Relaxed structures: NiIn with Cu on 4 of 12 Ni sites and Zn on 5 of 12 In sites

The cell and atoms relaxed within their starting symmetry. The learned potential PET-MAD chose the sites of any additives.

The crystal (Cu4In7Ni8Zn5), relaxed in r2SCAN:
{"group": "Fmm2", "cell": {"a": 8.351, "b": 10.502, "c": 17.544}, "sites": [["Cu", "8b", 0.25, 0.25, 0.2537], ["Cu", "8d", 0.2401, 0, 0.4997], ["In", "4a", 0, 0, 0.9065], ["In", "8b", 0.25, 0.25, 0.4997], ["In", "8c", 0, 0.2499, 0.6583], ["In", "8d", 0.2433, 0, 0.2502], ["Ni", "16e", 0.2452, 0.1268, 0.375], ["Ni", "16e", 0.25, 0.1198, 0.6231], ["Zn", "4a", 0, 0, 0.0917], ["Zn", "4a", 0, 0, 0.4016], ["Zn", "4a", 0, 0, 0.5931], ["Zn", "8c", 0, 0.2463, 0.3457]]}
